Relaxed structures: Sn(100) on Mo-ended MoC(0001) (tungsten carbide structure)

The metal film is strained to fit the substrate, and the learned potential PET-MAD placed it. DFT then relaxed the substrate's upper half and the film's two nearest planes, with the rest of the film rigid.

The strained film alone (40 Sn atoms), relaxed in r2SCAN+rVV10:
40
Lattice="-2.906 5.0333 0 -13.0768 -7.5499 0 0 0 29.1156" pbc="T T F"
Sn -13.265 -6.687 14.721
Sn -10.628 -5.175 14.711
Sn -8.054 -3.657 14.703
Sn -12.587 -2.953 14.743
Sn -5.452 -2.142 14.733
Sn -9.954 -1.404 14.744
Sn -2.796 -0.7 14.745
Sn -7.346 0.121 14.705
Sn -4.7 1.563 14.713
Sn -2.117 3.108 14.717
Sn -13.143 -6.576 17.662
Sn -10.569 -5.002 17.656
Sn -7.899 -3.573 17.657
Sn -12.775 -2.918 17.674
Sn -5.281 -2.05 17.671
Sn -10.119 -1.492 17.677
Sn -2.712 -0.47 17.676
Sn -7.497 0.02 17.657
Sn -4.919 1.609 17.652
Sn -2.269 3.059 17.656
Sn -13.195 -6.598 20.703
Sn -10.58 -5.088 20.703
Sn -7.965 -3.578 20.703
Sn -12.687 -2.949 20.703
Sn -5.349 -2.068 20.703
Sn -10.071 -1.439 20.703
Sn -2.734 -0.558 20.703
Sn -7.456 0.071 20.703
Sn -4.841 1.581 20.703
Sn -2.225 3.091 20.703
Sn -12.542 -6.22 23.637
Sn -9.926 -4.71 23.637
Sn -13.341 -3.326 23.637
Sn -7.311 -3.2 23.637
Sn -10.725 -1.816 23.637
Sn -4.695 -1.69 23.637
Sn -8.11 -0.306 23.637
Sn -2.08 -0.18 23.637
Sn -5.495 1.204 23.637
Sn -2.879 2.714 23.637

The substrate's slab alone (36 C and 36 Mo atoms), relaxed in r2SCAN+rVV10:
72
Lattice="-2.906 5.0333 0 -13.0768 -7.5499 0 0 0 29.1156" pbc="T T F"
C -11.623 -6.71 5.5
C -13.076 -4.193 5.5
C -10.17 -4.193 5.5
C -7.264 -4.193 5.5
C -11.623 -1.677 5.5
C -8.717 -1.677 5.5
C -5.811 -1.677 5.5
C -2.905 -1.677 5.5
C -7.264 0.84 5.5
C -4.358 0.84 5.5
C -1.452 0.84 5.5
C -2.905 3.357 5.5
Mo -11.624 -5.032 6.581
Mo -8.718 -5.032 6.581
Mo -13.077 -2.516 6.581
Mo -10.171 -2.516 6.581
Mo -7.265 -2.516 6.581
Mo -4.359 -2.516 6.581
Mo -8.718 0.001 6.581
Mo -5.812 0.001 6.581
Mo -2.906 0.001 6.581
Mo 0 0.001 6.581
Mo -4.359 2.517 6.581
Mo -1.453 2.518 6.581
C -11.624 -6.711 8.069
C -13.077 -4.194 8.069
C -10.171 -4.194 8.069
C -7.265 -4.194 8.069
C -11.624 -1.678 8.069
C -8.718 -1.678 8.069
C -5.812 -1.678 8.069
C -2.906 -1.678 8.069
C -7.265 0.839 8.069
C -4.359 0.839 8.069
C -1.453 0.839 8.069
C -2.906 3.355 8.069
Mo -11.623 -5.033 9.434
Mo -8.718 -5.033 9.434
Mo -13.076 -2.516 9.434
Mo -10.171 -2.516 9.434
Mo -7.265 -2.516 9.434
Mo -4.359 -2.516 9.434
Mo -8.718 0 9.434
Mo -5.812 0 9.434
Mo -2.906 0 9.434
Mo 0 0 9.434
Mo -4.359 2.517 9.434
Mo -1.453 2.517 9.434
C -11.625 -6.711 10.896
C -13.078 -4.195 10.896
C -10.172 -4.195 10.896
C -7.266 -4.195 10.896
C -11.625 -1.678 10.896
C -8.719 -1.678 10.896
C -5.813 -1.678 10.896
C -2.907 -1.678 10.896
C -7.266 0.839 10.896
C -4.36 0.839 10.896
C -1.454 0.838 10.896
C -2.907 3.355 10.896
Mo -11.624 -5.033 12.216
Mo -8.718 -5.033 12.216
Mo -13.077 -2.516 12.216
Mo -10.171 -2.516 12.216
Mo -7.265 -2.516 12.216
Mo -4.359 -2.516 12.216
Mo -8.718 0 12.216
Mo -5.812 0 12.216
Mo -2.906 0 12.216
Mo 0 0 12.216
Mo -4.359 2.517 12.216
Mo -1.453 2.517 12.216

The strained film alone (40 Sn atoms), relaxed in r2SCAN+rVV10:
40
Lattice="-2.906 5.0333 0 -13.0768 -7.5499 0 0 0 29.1156" pbc="T T F"
Sn -13.303 -6.759 14.504
Sn -10.688 -5.249 14.504
Sn -8.073 -3.739 14.504
Sn -12.364 -2.862 14.494
Sn -5.457 -2.23 14.504
Sn -9.749 -1.352 14.494
Sn -2.842 -0.719 14.504
Sn -7.133 0.158 14.494
Sn -4.518 1.668 14.494
Sn -1.903 3.178 14.494
Sn -12.392 -6.233 17.321
Sn -9.776 -4.723 17.321
Sn -13.246 -3.371 17.32
Sn -7.161 -3.213 17.321
Sn -10.631 -1.861 17.32
Sn -4.545 -1.703 17.321
Sn -8.016 -0.351 17.32
Sn -1.93 -0.193 17.321
Sn -5.4 1.159 17.32
Sn -2.785 2.669 17.32
Sn -13.08 -6.632 20.327
Sn -10.464 -5.122 20.327
Sn -7.849 -3.612 20.327
Sn -12.571 -2.983 20.327
Sn -5.234 -2.102 20.327
Sn -9.956 -1.473 20.327
Sn -2.618 -0.593 20.327
Sn -7.34 0.037 20.327
Sn -4.725 1.547 20.327
Sn -2.11 3.057 20.327
Sn -12.426 -6.255 23.26
Sn -9.811 -4.745 23.26
Sn -13.225 -3.361 23.26
Sn -7.195 -3.235 23.26
Sn -10.61 -1.851 23.26
Sn -4.58 -1.725 23.26
Sn -7.994 -0.341 23.26
Sn -1.965 -0.215 23.26
Sn -5.379 1.169 23.26
Sn -2.764 2.679 23.26
